Relaxed structures from a DFT study of interstitial H in amorphous In-Zn oxide (In:Zn = 1:2)

They can include metastable forms and reference structures, such as a clean host or a free molecule. Learned potentials proposed many of the starting structures, and made any amorphous part.

A periodic cell (HIn24O84Zn48, charge +1), relaxed in HSE06:
157
Lattice="12.443 0 0 0 12.443 0 0 0 12.443" pbc="T T T"
O 8.861 5.948 0.13
O 1.528 6.522 0.115
O 9.005 9.598 0.223
O 3.64 10.719 0.388
Zn 7.744 1.731 0.527
In 3.735 6.173 0.51
In 11.089 9.485 0.575
In 4.338 0.299 0.701
H 6.204 6.405 0.705
O 2.101 0.312 1.049
Zn 0.714 1.67 1.092
O 4.05 8.2 1.07
O 8.607 0.033 1.231
O 11.162 2.005 1.247
O 4.764 2.326 1.167
O 5.904 5.619 1.238
O 0.759 9.629 1.416
O 6.609 10.382 1.432
O 11.273 7.535 1.473
Zn 5.99 8.454 1.633
O 0.866 3.765 1.7
Zn 3.178 3.266 1.764
In 7.975 5.003 1.849
In 0.999 7.581 1.815
In 10.553 0.045 1.873
O 7.609 2.925 2.108
In 8.465 9.77 2.302
Zn 11.425 3.58 2.385
O 7.751 7.829 2.359
In 3.58 9.925 2.44
O 3.404 5.227 2.459
O 10.487 10.319 2.58
Zn 5.755 2.48 2.827
O 9.897 4.814 2.765
Zn 6.492 11.766 2.768
O 4.436 11.989 2.775
O 0.023 0.113 2.866
Zn 2.393 0.234 3.05
Zn 10.704 6.559 3.029
Zn 0.377 10.621 3.11
Zn 1.594 4.813 3.201
O 2.594 2.13 3.285
O 0.215 6.202 3.282
O 2.377 7.961 3.42
In 5.138 5.433 3.554
O 5.062 9.017 3.642
Zn 8.283 1.755 3.654
O 6.486 0.945 3.797
O 7.193 5.432 3.817
O 2.256 10.874 3.852
O 9.884 0.637 3.985
O 7.751 10.717 4.04
Zn 7.984 7.191 4.187
O 11.462 3.17 4.32
O 5.049 3.513 4.435
Zn 10.547 9.394 4.449
O 9.964 7.5 4.544
O 12.433 9.297 4.508
In 11.924 1.118 4.61
Zn 9.607 4.05 4.589
Zn 4.868 0.282 4.757
In 0.794 7.433 4.836
Zn 6.304 9.735 5.033
O 1.887 4.713 5.125
In 3.755 8.181 5.051
In 2.913 2.763 5.208
Zn 8.937 11.792 5.158
O 8.231 2.893 5.256
O 4.695 6.327 5.437
Zn 6.563 3.846 5.716
O 7.316 8.177 5.695
Zn 1.392 10.314 5.651
O 0.121 11.873 5.787
O 0.877 2.127 5.925
O 5.558 11.328 5.922
In 12.375 4.186 5.984
O 9.954 10.316 6.034
O 3.618 0.979 6.101
O 10.262 4.826 6.228
Zn 10.497 6.752 6.323
O 1.98 8.425 6.26
O 0.022 6.356 6.448
Zn 3.337 5.376 6.475
O 4.736 8.883 6.715
Zn 6.299 6.938 6.777
Zn 8.604 9.105 6.827
O 8.55 0.078 6.984
Zn 8.112 1.937 6.971
Zn 11.204 11.313 7.13
In 1.363 0.517 7.219
O 3.249 3.6 7.173
O 7.202 5.186 7.153
Zn 6.764 11.903 7.341
O 6.263 2.614 7.418
In 4.244 10.772 7.493
O 2.165 11.013 7.536
Zn 9.092 4.472 7.73
Zn 1.315 7.227 7.745
O 9.619 7.695 7.738
In 4.367 1.928 8.007
O 12.253 3.695 8.078
O 3.078 6.433 8.102
O 7.554 10.207 8.06
O 11.882 0.388 8.202
O 9.184 2.633 8.429
Zn 4.261 7.935 8.413
Zn 11.111 2.146 8.521
Zn 1.749 3.416 8.513
O 5.234 12.43 8.52
O 2.355 1.582 8.733
Zn 6.295 4.138 8.703
O 6.187 7.497 8.769
Zn 8.945 11.343 8.767
Zn 8.205 6.674 8.973
O 10.772 10.498 9.047
O 0.061 7.279 9.221
O 3.94 9.634 9.331
O 9.804 5.371 9.392
In 11.877 5.237 9.496
In 10.566 8.434 9.487
Zn 2.108 10.365 9.473
Zn 6.912 9.212 9.586
O 4.606 3.646 9.665
Zn 3.407 5.298 9.754
O 1.508 4.758 9.943
O 7.16 5.217 10.046
Zn 8.879 1.64 10.178
O 8.577 8.2 10.19
In 11.585 12.071 10.316
O 10.877 1.55 10.396
O 8.524 12.207 10.388
O 1.237 11.83 10.462
Zn 5.454 12.27 10.453
Zn 5.965 6.571 10.628
Zn 2.05 1.199 10.652
O 4.051 6.778 10.912
O 6.05 10.381 10.892
Zn 8.734 4.67 11.021
Zn 0.887 7.716 11.041
O 3.933 0.994 11.132
O 1.976 9.271 11.123
O 11.366 8.111 11.398
Zn 4.425 2.877 11.492
In 4.295 9.125 11.512
O 11.534 4.741 11.6
O 0.867 2.309 11.672
O 8.781 2.862 11.7
Zn 10.91 2.737 11.903
In 1.171 4.344 12.052
O 6.317 7.769 12.127
Zn 8.251 7.841 12.111
In 7.653 11.24 12.121
O 6.333 0.488 12.186
O 3.255 4.202 12.339
Zn 10.794 6.38 12.413
In 1.507 11 12.413
O 11.637 11.434 12.38

A periodic cell (HIn24O84Zn48, charge +1), relaxed in r2SCAN:
157
Lattice="12.443 0 0 0 12.443 0 0 0 12.443" pbc="T T T"
O 8.798 6.019 0.106
O 1.506 6.484 0.141
O 8.91 9.633 0.204
O 3.745 10.706 0.293
Zn 7.634 1.881 0.522
H 6.208 10.152 0.528
In 3.742 6.078 0.587
In 11.059 9.493 0.581
In 4.367 0.321 0.662
O 2.16 0.245 1.103
O 3.991 8.146 1.091
Zn 0.7 1.59 1.231
O 4.837 2.322 1.164
O 11.066 1.963 1.273
O 0.729 9.63 1.376
O 8.413 12.426 1.35
O 11.251 7.551 1.485
Zn 5.987 7.82 1.535
O 6.345 10.152 1.494
O 5.77 5.79 1.582
O 0.762 3.698 1.747
Zn 3.205 3.211 1.79
In 7.859 5.188 1.906
In 1.01 7.575 1.852
In 10.483 12.439 1.881
O 7.596 3.022 2.113
In 8.373 9.635 2.267
Zn 11.314 3.58 2.362
O 7.806 7.652 2.386
In 3.911 9.946 2.368
O 3.283 5.118 2.496
O 10.38 10.29 2.556
Zn 6.715 11.959 2.615
O 9.827 4.854 2.743
O 4.62 12.008 2.712
O 0.018 0.095 2.822
Zn 5.767 2.553 2.869
Zn 10.659 6.58 3.03
Zn 2.569 0.168 3.096
Zn 0.519 10.645 3.071
Zn 1.494 4.772 3.208
O 2.604 2.061 3.274
O 0.132 6.169 3.298
O 2.366 7.785 3.489
Zn 8.336 1.867 3.647
In 5.054 5.464 3.598
O 5.11 8.874 3.697
O 6.553 1.024 3.833
O 2.41 10.798 3.806
O 7.702 10.739 3.916
O 9.868 0.643 3.957
O 7.183 5.39 4.035
O 11.422 3.172 4.305
Zn 7.99 7.137 4.309
O 0.024 9.302 4.411
Zn 10.574 9.421 4.386
O 5.019 3.518 4.467
In 11.938 1.12 4.576
Zn 9.58 4.123 4.569
O 9.958 7.534 4.56
Zn 4.988 0.339 4.781
In 0.767 7.4 4.853
Zn 6.312 9.751 4.978
O 1.87 4.712 5.134
In 3.711 8.199 5.08
Zn 8.908 11.787 5.09
In 2.935 2.772 5.193
O 8.248 2.938 5.273
O 4.669 6.333 5.513
Zn 1.407 10.29 5.625
Zn 6.632 4.008 5.664
O 7.305 8.229 5.722
O 0.176 11.841 5.746
O 0.882 2.114 5.902
O 5.582 11.313 5.903
In 12.364 4.189 5.965
O 9.947 10.335 5.975
O 3.657 0.972 6.089
O 10.257 4.853 6.213
Zn 10.506 6.772 6.324
O 1.929 8.459 6.3
Zn 3.301 5.381 6.513
O 0.014 6.362 6.493
Zn 6.237 7.017 6.807
O 4.706 8.875 6.769
Zn 8.619 9.129 6.828
O 8.541 0.088 6.922
Zn 8.064 1.946 6.938
Zn 11.251 11.27 7.081
In 1.368 0.511 7.216
O 3.217 3.599 7.19
O 7.238 5.284 7.214
Zn 6.774 11.903 7.331
O 6.265 2.687 7.397
In 4.252 10.788 7.496
O 2.172 11.011 7.584
Zn 9.1 4.493 7.718
O 9.609 7.699 7.716
Zn 1.296 7.251 7.778
In 4.378 1.955 8.007
O 12.27 3.711 8.051
O 7.578 10.236 8.082
O 11.849 0.378 8.155
O 3.049 6.441 8.151
Zn 11.146 2.156 8.419
O 9.209 2.637 8.352
O 5.255 0.007 8.503
Zn 1.738 3.4 8.527
Zn 4.229 7.944 8.459
Zn 9.036 11.361 8.629
Zn 6.304 4.164 8.703
O 2.348 1.564 8.758
O 6.157 7.526 8.81
Zn 8.164 6.665 8.919
O 10.836 10.46 8.962
O 0.062 7.249 9.261
O 9.787 5.366 9.402
O 3.996 9.668 9.403
In 11.864 5.201 9.528
In 10.587 8.415 9.461
Zn 2.091 10.367 9.486
Zn 6.911 9.229 9.618
O 4.6 3.644 9.656
Zn 3.372 5.272 9.774
O 1.489 4.695 9.995
Zn 9.01 1.778 10.117
O 7.14 5.21 10.083
O 8.583 8.197 10.137
O 11.023 1.725 10.339
In 11.468 12.117 10.327
O 9.043 12.262 10.325
Zn 5.43 12.258 10.435
O 1.162 11.809 10.499
Zn 1.997 1.184 10.67
Zn 5.945 6.541 10.666
O 6.278 10.542 10.914
Zn 8.74 4.696 11.045
O 4.027 6.703 10.963
O 3.922 0.975 11.108
Zn 0.855 7.673 11.088
O 1.965 9.229 11.106
O 11.336 8.119 11.409
Zn 4.409 2.864 11.455
In 4.227 8.989 11.499
O 8.781 2.868 11.693
O 11.501 4.743 11.65
O 0.892 2.238 11.809
Zn 10.943 2.738 11.949
In 7.937 11.442 11.916
Zn 8.205 7.86 12.009
O 6.239 7.978 11.953
O 6.439 0.569 12.072
In 1.143 4.302 12.12
O 3.244 4.124 12.369
Zn 10.757 6.39 12.441
In 1.563 10.975 12.417
O 11.465 11.492 12.42

A periodic cell (HIn24O84Zn48, charge +1), relaxed in HSE06:
157
Lattice="12.443 0 0 0 12.443 0 0 0 12.443" pbc="T T T"
O 8.793 6.016 0.123
O 1.502 6.495 0.156
O 8.906 9.641 0.205
O 3.748 10.698 0.283
Zn 7.652 1.883 0.518
H 6.211 10.152 0.519
In 3.738 6.086 0.601
In 11.047 9.495 0.58
In 4.363 0.323 0.652
O 2.154 0.229 1.089
O 3.998 8.148 1.093
Zn 0.696 1.585 1.217
O 4.809 2.32 1.163
O 11.073 1.96 1.276
O 8.426 12.425 1.345
O 0.717 9.627 1.355
O 11.252 7.558 1.479
Zn 5.996 7.816 1.514
O 6.347 10.153 1.481
O 5.775 5.795 1.593
O 0.779 3.706 1.748
Zn 3.19 3.22 1.795
In 7.859 5.181 1.92
In 0.996 7.582 1.852
In 10.484 12.439 1.883
O 7.591 3.028 2.107
In 8.366 9.652 2.258
Zn 11.331 3.57 2.376
O 7.807 7.679 2.382
In 3.931 9.958 2.356
O 3.296 5.125 2.501
O 10.365 10.291 2.549
Zn 6.71 11.957 2.61
O 9.828 4.848 2.749
O 4.622 12.009 2.679
O 0.007 0.095 2.826
Zn 5.761 2.551 2.854
Zn 10.656 6.58 3.023
Zn 0.528 10.646 3.049
Zn 2.589 0.169 3.074
Zn 1.502 4.8 3.212
O 2.61 2.058 3.287
O 0.132 6.185 3.298
O 2.346 7.778 3.489
Zn 8.33 1.864 3.648
In 5.061 5.458 3.6
O 5.082 8.894 3.706
O 6.549 1.026 3.821
O 2.415 10.794 3.778
O 7.697 10.739 3.909
O 9.873 0.643 3.958
O 7.181 5.405 4.028
O 11.434 3.16 4.318
Zn 7.989 7.157 4.297
O 0.02 9.315 4.397
Zn 10.571 9.425 4.38
O 5.023 3.525 4.46
In 11.943 1.112 4.575
Zn 9.597 4.118 4.58
O 9.962 7.534 4.558
Zn 5.024 0.36 4.818
In 0.752 7.423 4.843
Zn 6.301 9.752 4.976
O 1.861 4.685 5.138
In 3.697 8.197 5.072
Zn 8.908 11.786 5.092
In 2.922 2.764 5.197
O 8.254 2.937 5.271
O 4.656 6.339 5.499
Zn 1.414 10.302 5.599
Zn 6.637 3.998 5.663
O 7.301 8.233 5.723
O 0.18 11.845 5.755
O 0.875 2.096 5.911
O 5.578 11.311 5.919
In 12.369 4.183 5.969
O 9.947 10.335 5.975
O 3.675 0.995 6.089
O 10.276 4.848 6.219
Zn 10.51 6.767 6.32
O 1.917 8.469 6.283
Zn 3.297 5.377 6.51
O 0.023 6.365 6.466
Zn 6.245 7.006 6.797
O 4.675 8.889 6.757
Zn 8.625 9.119 6.832
O 8.523 0.083 6.927
Zn 8.068 1.945 6.942
Zn 11.262 11.254 7.085
In 1.351 0.51 7.232
O 3.217 3.595 7.186
O 7.246 5.277 7.221
O 6.262 2.676 7.407
Zn 6.769 11.878 7.353
In 4.246 10.788 7.501
O 2.183 11.029 7.589
Zn 9.12 4.481 7.723
O 9.621 7.694 7.72
Zn 1.283 7.244 7.765
In 4.373 1.954 7.998
O 12.272 3.716 8.053
O 3.04 6.447 8.145
O 7.592 10.225 8.093
O 11.851 0.362 8.167
Zn 11.161 2.148 8.434
O 9.223 2.624 8.352
Zn 4.229 7.952 8.445
O 5.241 0.005 8.505
Zn 1.742 3.4 8.528
Zn 9.039 11.361 8.634
Zn 6.296 4.161 8.706
O 2.346 1.561 8.754
O 6.15 7.522 8.798
Zn 8.165 6.651 8.924
O 10.836 10.449 8.972
O 0.049 7.239 9.259
O 9.797 5.355 9.407
O 3.999 9.668 9.413
In 11.867 5.197 9.535
In 10.58 8.41 9.464
Zn 2.102 10.382 9.494
Zn 6.918 9.221 9.627
O 4.588 3.646 9.654
Zn 3.36 5.286 9.782
O 1.482 4.695 9.999
Zn 9.027 1.771 10.119
O 7.135 5.21 10.086
O 8.589 8.177 10.139
O 11.036 1.701 10.349
In 11.461 12.1 10.339
O 9.041 12.258 10.331
Zn 5.433 12.256 10.438
O 1.151 11.8 10.521
Zn 1.994 1.173 10.671
Zn 5.941 6.55 10.655
O 6.31 10.558 10.911
O 4.026 6.704 10.979
O 3.922 0.975 11.114
Zn 8.73 4.701 11.053
Zn 0.844 7.679 11.092
O 1.969 9.225 11.105
O 11.327 8.129 11.406
Zn 4.394 2.872 11.458
In 4.207 8.97 11.503
O 11.515 4.748 11.65
O 8.794 2.868 11.686
O 0.907 2.255 11.809
Zn 10.956 2.735 11.947
O 6.233 7.992 11.936
In 7.942 11.452 11.919
Zn 8.202 7.866 12.014
O 6.438 0.567 12.09
In 1.148 4.31 12.125
O 3.241 4.148 12.369
Zn 10.752 6.393 12.438
In 1.581 10.957 12.417
O 11.432 11.484 12.419

A periodic cell (HIn24O84Zn48, charge +1), relaxed in r2SCAN:
157
Lattice="12.443 0 0 0 12.443 0 0 0 12.443" pbc="T T T"
In 1.56 10.968 0.009
O 8.832 5.669 0.146
O 1.568 6.532 0.167
O 8.958 9.757 0.218
O 3.75 10.769 0.223
Zn 7.735 1.864 0.537
In 3.779 6.113 0.614
In 11.055 9.462 0.587
In 4.267 0.43 0.692
O 4.412 8.163 0.933
O 2.129 0.252 1.137
Zn 0.698 1.583 1.215
O 4.781 2.419 1.178
O 8.458 0.141 1.328
O 11.106 1.947 1.284
Zn 6.241 7.553 1.391
O 0.739 9.584 1.382
O 11.197 7.498 1.466
O 6.564 10.437 1.468
O 5.753 5.633 1.67
O 0.816 3.675 1.753
Zn 3.152 3.247 1.858
In 0.923 7.538 1.884
In 10.512 12.401 1.882
In 7.859 5.066 2.027
O 7.602 2.978 2.132
In 4.526 10.016 2.081
In 8.353 9.58 2.305
Zn 11.348 3.552 2.39
O 7.898 7.57 2.42
O 3.248 5.156 2.51
O 10.356 10.263 2.542
Zn 6.848 11.991 2.689
O 4.572 12.062 2.719
O 0.037 0.009 2.848
Zn 5.748 2.6 2.849
O 9.848 4.8 2.806
Zn 10.595 6.575 3.035
Zn 0.655 10.577 3.109
Zn 2.589 0.063 3.183
Zn 1.474 4.792 3.241
O 2.636 1.992 3.319
O 0.068 6.136 3.331
O 2.323 7.687 3.465
Zn 8.384 1.848 3.628
In 4.99 5.521 3.667
O 5.196 8.952 3.691
O 6.567 1.079 3.784
O 9.895 0.632 3.914
O 7.756 10.706 3.984
O 7.14 5.395 4.087
O 2.389 10.8 4.129
O 11.478 3.133 4.331
Zn 7.977 7.133 4.359
O 0.001 9.252 4.396
Zn 10.566 9.442 4.403
O 4.99 3.537 4.483
In 11.95 1.066 4.577
Zn 9.658 4.071 4.625
O 9.946 7.523 4.581
Zn 5.066 0.402 4.759
In 0.754 7.365 4.878
In 3.582 8.516 4.905
O 1.866 4.676 5.148
Zn 6.31 9.8 5.103
Zn 8.927 11.795 5.083
In 2.941 2.729 5.218
O 8.282 2.918 5.249
O 4.57 6.527 5.489
Zn 6.655 3.958 5.61
Zn 1.216 10.337 5.743
O 7.271 8.213 5.765
O 0.922 2.088 5.925
O 5.828 11.516 5.941
O 12.411 11.874 5.879
In 12.388 4.126 6.027
O 9.924 10.304 5.995
O 3.747 0.909 6.152
O 10.292 4.789 6.286
Zn 10.525 6.716 6.29
O 1.87 8.488 6.314
Zn 3.288 5.429 6.45
O 0.034 6.303 6.529
O 4.593 9.22 6.583
Zn 6.224 6.884 6.705
Zn 8.623 9.124 6.815
O 8.774 0.183 6.858
Zn 8.186 1.996 6.951
O 7.252 5.24 7.097
O 3.255 3.64 7.177
Zn 10.841 11.522 7.2
In 1.231 0.528 7.299
In 4.212 11.176 7.253
O 6.313 2.664 7.373
Zn 7.031 12.036 7.428
O 2.152 11.09 7.601
O 9.67 7.691 7.672
Zn 9.083 4.568 7.79
Zn 1.322 7.258 7.754
In 4.414 2.024 7.999
O 7.508 10.246 8.004
O 12.283 3.632 8.136
O 3.09 6.489 8.114
Zn 4.14 8.094 8.111
O 11.807 0.424 8.281
O 9.149 2.709 8.499
Zn 1.791 3.428 8.539
O 5.368 0.094 8.552
Zn 11.044 2.173 8.604
Zn 6.355 4.184 8.615
O 2.381 1.587 8.739
O 6.075 7.516 8.659
Zn 8.202 6.872 8.899
O 10.81 10.458 9.112
Zn 6.253 9.435 9.17
O 0.17 7.24 9.279
O 4.132 9.733 9.262
O 9.877 5.489 9.42
In 10.763 8.336 9.4
Zn 2.213 10.426 9.448
Zn 8.844 10.584 9.369
In 11.929 5.197 9.537
O 4.675 3.753 9.664
Zn 3.416 5.386 9.755
O 7.294 5.296 9.866
O 8.72 8.557 9.895
O 1.558 4.735 9.994
Zn 8.819 1.508 10.129
In 11.627 12.034 10.34
O 8.272 12.122 10.338
Zn 5.523 0.286 10.403
O 10.785 1.469 10.453
Zn 5.959 6.502 10.495
O 1.293 11.835 10.51
Zn 1.993 1.259 10.658
Zn 8.769 4.562 10.885
O 4.126 6.787 10.984
O 2.031 9.253 11.036
O 3.882 1.159 11.131
Zn 0.913 7.695 11.123
O 6.259 9.86 11.073
O 11.374 8.069 11.411
In 4.215 9.067 11.395
Zn 4.425 3.01 11.486
O 8.719 2.789 11.604
O 11.517 4.711 11.644
Zn 7.856 8.628 11.565
O 0.789 2.262 11.75
Zn 10.93 2.67 11.93
O 6.262 0.578 12.137
In 1.144 4.32 12.127
O 6.936 7.102 12.06
In 7.547 11.357 12.191
H 8.023 6.34 12.316
O 3.222 4.203 12.373
Zn 10.69 6.374 12.391
O 11.608 11.431 12.412

A periodic cell (HIn24O84Zn48, charge +1), relaxed in HSE06:
157
Lattice="12.443 0 0 0 12.443 0 0 0 12.443" pbc="T T T"
O 3.73 10.729 0.141
O 8.829 5.657 0.16
O 1.566 6.535 0.177
O 8.96 9.773 0.207
Zn 7.751 1.85 0.535
In 4.23 0.411 0.634
In 3.779 6.107 0.613
In 11.044 9.465 0.584
O 4.425 8.133 0.892
O 2.127 0.2 1.14
Zn 0.691 1.523 1.239
O 4.717 2.406 1.155
O 8.459 0.143 1.333
O 11.103 1.946 1.3
Zn 6.265 7.529 1.364
O 0.735 9.587 1.372
O 6.577 10.397 1.434
O 11.195 7.508 1.46
O 5.766 5.628 1.679
O 0.869 3.663 1.775
Zn 3.105 3.233 1.875
In 0.91 7.551 1.869
In 10.488 12.404 1.902
In 7.865 5.047 2.036
In 4.541 9.975 1.984
O 7.575 2.978 2.118
In 8.344 9.617 2.299
Zn 11.384 3.539 2.406
O 7.907 7.61 2.411
O 3.27 5.155 2.507
O 10.335 10.269 2.533
O 4.607 12.003 2.543
O 0 0.022 2.84
Zn 5.708 2.59 2.805
O 9.854 4.787 2.807
Zn 6.67 11.939 2.754
Zn 10.592 6.571 3.025
Zn 0.695 10.618 3.088
Zn 2.774 0.045 3.235
Zn 1.497 4.846 3.25
O 0.074 6.16 3.323
O 2.69 1.961 3.367
O 2.3 7.699 3.452
Zn 8.374 1.836 3.592
In 5.001 5.512 3.666
O 5.156 9.002 3.666
O 6.547 1.105 3.787
O 9.888 0.633 3.927
O 7.713 10.722 3.976
O 7.15 5.416 4.075
O 2.401 10.807 4.145
O 11.495 3.119 4.345
Zn 7.978 7.17 4.334
O 0.007 9.295 4.381
Zn 10.572 9.451 4.392
O 5.007 3.533 4.479
In 11.95 1.057 4.578
Zn 9.675 4.055 4.628
O 9.958 7.527 4.574
In 0.733 7.416 4.858
In 3.554 8.56 4.866
Zn 6.269 9.82 5.105
Zn 8.902 11.79 5.081
Zn 5.389 0.776 5.196
O 8.289 2.902 5.229
O 1.864 4.651 5.153
In 2.924 2.727 5.251
O 4.566 6.536 5.464
Zn 6.686 3.973 5.581
Zn 1.212 10.366 5.74
O 7.261 8.228 5.752
O 0.921 2.076 5.942
O 12.392 11.893 5.895
In 12.39 4.131 6.023
O 9.906 10.303 5.979
O 5.881 11.553 6.015
O 3.802 0.983 6.244
O 10.304 4.787 6.283
Zn 10.523 6.716 6.284
O 1.861 8.503 6.3
Zn 3.287 5.44 6.437
O 0.04 6.314 6.479
O 4.571 9.269 6.535
Zn 6.241 6.871 6.68
Zn 8.624 9.111 6.814
O 8.77 0.176 6.87
Zn 8.199 1.996 6.94
O 7.26 5.219 7.086
O 3.246 3.658 7.192
In 4.216 11.212 7.244
Zn 10.798 11.533 7.198
In 1.19 0.535 7.331
O 6.289 2.615 7.34
Zn 7.066 12.006 7.543
O 2.167 11.134 7.589
Zn 1.302 7.25 7.731
O 9.675 7.68 7.681
Zn 9.11 4.557 7.795
Zn 4.136 8.107 8.05
O 7.538 10.21 8.045
In 4.386 2.062 8.092
O 12.261 3.65 8.131
O 3.075 6.504 8.099
O 11.784 0.412 8.296
O 9.145 2.696 8.498
Zn 1.765 3.444 8.525
O 5.353 0.101 8.576
Zn 11.042 2.171 8.617
Zn 6.364 4.162 8.581
O 6.058 7.499 8.63
O 2.336 1.605 8.753
Zn 8.217 6.858 8.917
O 10.806 10.443 9.127
Zn 6.24 9.405 9.164
O 4.126 9.724 9.233
O 0.147 7.221 9.264
O 9.884 5.468 9.431
In 10.765 8.329 9.404
Zn 2.221 10.438 9.433
Zn 8.847 10.541 9.434
In 11.927 5.192 9.558
O 4.684 3.734 9.656
Zn 3.396 5.396 9.749
O 7.293 5.275 9.844
O 8.739 8.518 9.923
O 1.545 4.732 10
Zn 8.834 1.493 10.142
In 11.62 12.013 10.344
O 8.251 12.111 10.345
Zn 5.52 0.248 10.42
O 10.796 1.449 10.461
Zn 5.968 6.495 10.479
O 1.279 11.824 10.506
Zn 1.97 1.25 10.669
Zn 8.752 4.553 10.893
O 4.135 6.775 10.974
O 2.02 9.235 10.996
O 3.873 1.164 11.104
Zn 0.904 7.686 11.116
O 6.247 9.846 11.061
In 4.197 9.035 11.348
O 11.375 8.068 11.409
Zn 4.418 3.008 11.505
O 8.726 2.779 11.602
Zn 7.836 8.643 11.577
O 11.537 4.712 11.655
O 0.789 2.26 11.785
Zn 10.959 2.647 11.939
O 6.956 7.082 12.039
O 6.25 0.568 12.143
In 1.15 4.311 12.141
In 7.548 11.368 12.213
O 3.219 4.233 12.344
H 8.032 6.325 12.319
Zn 10.686 6.375 12.39
In 1.559 10.941 12.431
O 11.607 11.411 12.396

A periodic cell (HIn24O84Zn48, charge -1), relaxed in r2SCAN:
157
Lattice="12.443 0 0 0 12.443 0 0 0 12.443" pbc="T T T"
O 11.552 11.477 0.015
O 8.824 6.03 0.095
O 1.534 6.523 0.124
O 8.959 9.565 0.205
O 3.701 10.754 0.329
Zn 7.732 1.837 0.522
In 3.773 6.133 0.537
In 11.061 9.484 0.595
In 4.377 0.329 0.686
O 4.099 8.205 1.047
O 2.118 0.293 1.075
Zn 0.71 1.644 1.141
O 4.791 2.349 1.181
O 8.495 0.094 1.33
O 11.143 1.962 1.26
Zn 6.062 7.868 1.436
O 0.736 9.616 1.391
O 6.547 10.38 1.428
O 5.788 5.812 1.541
O 11.274 7.533 1.476
O 0.78 3.747 1.698
Zn 3.18 3.253 1.795
In 10.514 0 1.883
In 7.869 5.182 1.881
In 1.02 7.57 1.85
O 7.588 3.033 2.107
Zn 11.338 3.589 2.336
In 8.347 9.641 2.292
O 7.798 7.647 2.392
In 3.949 9.986 2.354
O 3.286 5.178 2.466
O 10.372 10.285 2.56
Zn 6.725 11.921 2.634
O 9.844 4.851 2.723
O 4.534 12.056 2.757
O 0.026 0.051 2.86
Zn 5.775 2.567 2.86
Zn 10.661 6.584 3.025
Zn 2.487 0.181 3.07
Zn 0.517 10.607 3.087
Zn 1.504 4.789 3.19
O 2.535 2.091 3.26
O 0.139 6.18 3.307
O 2.381 7.799 3.482
Zn 8.329 1.858 3.626
In 5.069 5.48 3.56
O 5.125 8.948 3.705
O 6.551 1.007 3.791
O 2.393 10.8 3.825
O 9.889 0.673 3.973
O 7.18 5.397 4.013
O 7.773 10.758 4.003
O 11.472 3.177 4.272
Zn 7.984 7.135 4.323
O 5.011 3.544 4.443
O 0.011 9.291 4.442
Zn 10.559 9.441 4.395
Zn 9.618 4.093 4.547
O 9.957 7.542 4.543
In 11.953 1.121 4.578
Zn 4.958 0.322 4.728
In 0.791 7.403 4.859
Zn 6.339 9.802 4.988
O 1.886 4.728 5.109
In 3.728 8.245 5.069
Zn 8.942 11.837 5.139
In 2.949 2.791 5.165
O 8.251 2.954 5.24
O 4.685 6.366 5.477
Zn 1.397 10.317 5.641
Zn 6.684 4.106 5.72
O 7.319 8.274 5.708
O 0.152 11.857 5.784
O 0.895 2.123 5.904
O 5.571 11.344 5.912
In 12.397 4.18 5.969
O 9.978 10.365 5.991
O 3.683 1.012 6.055
O 10.33 4.851 6.164
Zn 10.53 6.77 6.297
O 1.946 8.477 6.295
Zn 3.343 5.394 6.485
O 0.051 6.362 6.503
Zn 6.251 7.047 6.784
O 4.711 8.895 6.77
Zn 8.646 9.16 6.814
Zn 8.071 1.988 6.931
O 8.554 0.128 6.966
O 7.473 5.478 7.088
Zn 11.199 11.32 7.144
In 1.337 0.527 7.243
O 3.204 3.625 7.173
O 6.278 2.813 7.334
Zn 6.786 11.942 7.313
In 4.26 10.807 7.518
O 2.174 11.036 7.578
Zn 9.136 4.514 7.668
O 9.686 7.755 7.666
Zn 1.327 7.264 7.776
In 4.397 2.002 7.941
O 12.279 3.696 8.066
O 3.068 6.435 8.124
O 7.57 10.249 8.054
O 11.847 0.404 8.196
O 9.233 2.695 8.314
O 5.259 0.061 8.473
Zn 11.095 2.164 8.475
Zn 1.748 3.406 8.532
Zn 4.215 7.951 8.464
O 2.372 1.576 8.735
Zn 8.135 6.616 8.795
O 6.136 7.523 8.78
Zn 8.933 11.349 8.815
O 10.783 10.484 9.012
Zn 6.517 3.583 9.176
O 0.095 7.286 9.254
O 9.826 5.418 9.376
O 3.943 9.669 9.374
In 11.891 5.233 9.496
In 10.584 8.411 9.45
Zn 2.066 10.391 9.495
Zn 6.913 9.208 9.572
O 4.563 3.574 9.694
Zn 3.433 5.251 9.738
H 7.048 2.055 9.858
O 1.517 4.739 9.962
O 7.167 5.163 10.04
O 8.569 8.149 10.058
Zn 8.737 1.748 10.152
O 10.818 1.672 10.351
In 11.386 12.118 10.386
Zn 5.506 12.421 10.407
O 1.114 11.839 10.48
O 8.915 12.171 10.52
Zn 1.996 1.179 10.641
Zn 5.963 6.506 10.595
O 6.139 10.542 10.784
O 4.063 6.683 10.921
Zn 8.79 4.723 11.014
O 3.894 0.967 11.131
Zn 0.885 7.724 11.079
O 1.962 9.287 11.122
O 11.345 8.125 11.398
Zn 4.369 2.845 11.503
In 4.422 9.177 11.497
O 11.522 4.766 11.616
O 0.849 2.284 11.703
O 8.852 2.946 11.781
Zn 10.893 2.744 11.926
O 6.299 7.968 11.867
Zn 8.258 7.85 11.954
In 1.154 4.34 12.074
In 7.672 11.265 12.125
O 6.376 0.554 12.156
O 3.234 4.157 12.372
Zn 10.779 6.397 12.419
In 1.518 11 12.415
